Relaxed point defects in ZrW2O8 (P213)

Each is one defect in a periodic cell, named by the atoms that it adds and removes. Nearby atoms may have rearranged, and its site needn't be the most stable one. Unless it was free, the lattice is the bulk crystal's, which may come from another functional.

Mn in place of one Zr atom (MnO128W32Zr15, atomic moments summing to 2.9 μB), relaxed in r2SCAN:
176
Lattice="9.2094 -9.2094 -9.2094 9.2094 9.2094 -9.2094 9.2094 -9.2094 9.2094" pbc="T T T"
Zr 16.139 -2.291 -16.125
O 18.039 -1.668 -15.599
O 15.665 -2.884 -14.221
O 15.582 1.679 -13.491
W 14.659 -3.762 -12.979
O 20.057 -4.252 -12.092
O 13.397 -2.804 -12.088
O 15.512 -5.036 -12.002
O 16.007 -2.405 -11.601
Zr 20.684 -2.298 -11.559
O 11.58 -6.99 -11.358
O 20.776 -6.968 -11.413
Zr 11.505 -2.342 -11.44
O 11.61 2.223 -11.416
O 12.097 -0.434 -10.969
O 16.753 0.323 -11.028
O 14.268 1.793 -10.967
O 23.425 -7.399 -10.911
O 18.731 -1.82 -10.91
O 14.179 -7.402 -10.805
W 17.018 -1.399 -10.602
W 13.015 0.849 -10.052
W 12.867 -8.297 -9.906
O 16.612 -6.361 -9.621
O 21.223 -2.901 -9.585
O 12.038 -3.046 -9.504
O 12.016 6.277 -9.545
O 9.554 -4.6 -9.277
O 18.575 -4.496 -9.339
O 14.015 -0.128 -9.055
O 13.818 -9.273 -8.86
O 16.607 -1.699 -8.883
O 21.159 -7.516 -8.799
O 12.077 1.773 -8.795
O 11.871 -7.356 -8.688
W 17.562 -5.47 -8.351
W 8.511 -5.551 -8.298
W 21.636 -3.223 -7.87
W 12.39 -3.405 -7.777
W 12.408 6.009 -7.818
O 21.293 -4.938 -7.476
O 14.105 -2.955 -7.469
O 9.62 2.739 -7.517
O 9.729 -6.547 -7.358
O 18.783 -6.454 -7.433
O 12.066 -5.127 -7.366
O 7.615 -4.239 -7.401
O 16.69 -4.199 -7.389
O 12.061 4.308 -7.37
O 7.51 5.006 -7.399
O 7.06 -6.835 -6.989
O 16.043 -6.798 -7.034
O 7.003 2.363 -6.964
Zr 16.077 -11.441 -6.91
Mn 11.506 -6.91 -6.911
Zr 20.73 -6.894 -6.887
Zr 16.059 -2.296 -6.931
Zr 11.532 2.313 -6.892
O 11.427 -11.351 -6.837
O 20.639 -11.42 -6.8
O 11.392 -2.363 -6.803
O 11.057 -8.686 -6.539
O 15.372 -9.504 -6.382
O 24.696 -9.547 -6.403
O 13.287 -7.366 -6.351
O 22.722 -7.373 -6.355
O 8.8 -1.805 -6.36
O 17.994 -1.833 -6.363
O 15.494 -0.329 -6.389
O 10.99 0.367 -6.45
O 17.984 -10.968 -6.318
O 20.189 -8.795 -6.34
O 13.491 1.809 -6.267
W 15.009 -7.777 -6.032
W 24.424 -7.821 -6.009
W 15.21 1.396 -5.974
W 10.119 -9.906 -5.545
W 10.069 -0.854 -5.469
W 19.247 -0.85 -5.486
W 19.27 -10.053 -5.4
O 11.054 -6.35 -5.129
O 15.617 -12.093 -5.019
O 6.42 -2.911 -5.033
O 15.622 -2.853 -5.009
O 20.228 -6.267 -4.929
O 10.943 2.871 -4.936
O 13.671 -4.745 -4.751
O 22.838 -4.738 -4.734
O 13.68 4.423 -4.739
O 9.14 -8.867 -4.591
O 18.242 0.144 -4.509
O 9.08 0.16 -4.497
O 18.295 -9.061 -4.393
O 15.463 -7.469 -4.318
O 6.325 1.637 -4.251
O 15.611 1.693 -4.251
O 11.02 -10.805 -4.237
O 11.028 -1.729 -4.197
O 20.218 -10.967 -4.148
W 14.658 -12.983 -3.756
W 5.438 -3.758 -3.759
W 14.664 -3.756 -3.757
W 10.64 -6.031 -3.407
W 19.816 -5.973 -3.209
W 10.543 3.217 -3.222
O 8.912 -6.382 -3.05
O 10.951 -4.318 -2.953
O 13.385 -12.004 -2.905
O 18.09 -6.386 -2.928
O 4.199 -2.75 -2.879
O 13.409 -2.802 -2.853
O 8.827 2.808 -2.906
O 15.54 -14.224 -2.753
O 20.101 -13.492 -2.837
O 6.328 -5.024 -2.805
O 15.568 -5.012 -2.805
O 20.117 -4.251 -2.807
O 16.012 -11.607 -2.404
O 11.611 -7.034 -2.366
Zr 16.125 -6.933 -2.364
O 6.815 -2.414 -2.399
O 16.016 -2.403 -2.394
Zr 16.13 -16.129 -2.281
Zr 6.977 -6.914 -2.342
Zr 11.487 -2.362 -2.295
Zr 2.292 -2.28 -2.289
Zr 6.857 2.263 -2.297
O 12.065 -9.622 -1.808
O 16.72 -8.886 -1.816
O 12.061 -0.427 -1.837
O 7.51 0.31 -1.82
O 16.715 0.319 -1.798
O 18.74 -11.034 -1.665
O 14.22 -7.389 -1.735
O 9.535 -1.813 -1.701
O 18.74 -1.798 -1.705
O 2.818 -0.379 -1.668
W 17.019 -10.603 -1.4
W 7.817 -1.403 -1.396
W 17.023 -1.398 -1.394
W 12.951 -8.349 -0.858
W 12.934 0.828 -0.853
O 16.752 -15.607 -0.379
O 16.584 -6.366 -0.426
O 7.447 -6.321 -0.433
O 12.029 -2.921 -0.325
O 18.554 -4.506 -0.177
O 9.348 -4.388 -0.124
O 13.915 -0.172 0.139
O 13.927 -9.333 0.158
O 16.6 -10.904 0.315
O 7.392 -1.664 0.326
O 16.625 -1.702 0.325
O 11.969 -7.429 0.363
W 17.565 -5.487 0.827
W 8.361 -5.401 0.851
W 12.444 -3.206 1.4
O 14.165 -12.089 1.643
O 4.926 -2.833 1.684
O 14.166 -2.803 1.7
O 9.625 -6.341 1.763
O 12.153 -4.927 1.807
O 7.447 -4.152 1.803
O 7.001 -6.805 2.226
Zr 16.123 -11.561 2.266
Zr 11.526 -6.886 2.309
O 11.449 -11.42 2.369
O 10.905 -8.799 2.739
O 15.515 -9.59 2.809
O 13.482 -7.476 2.872
W 15.195 -7.874 3.218
O 11.046 -6.356 4.301
O 13.672 -4.738 4.429
O 11.019 -10.903 5.01
W 10.598 -6.009 6.003
O 8.871 -6.401 6.272
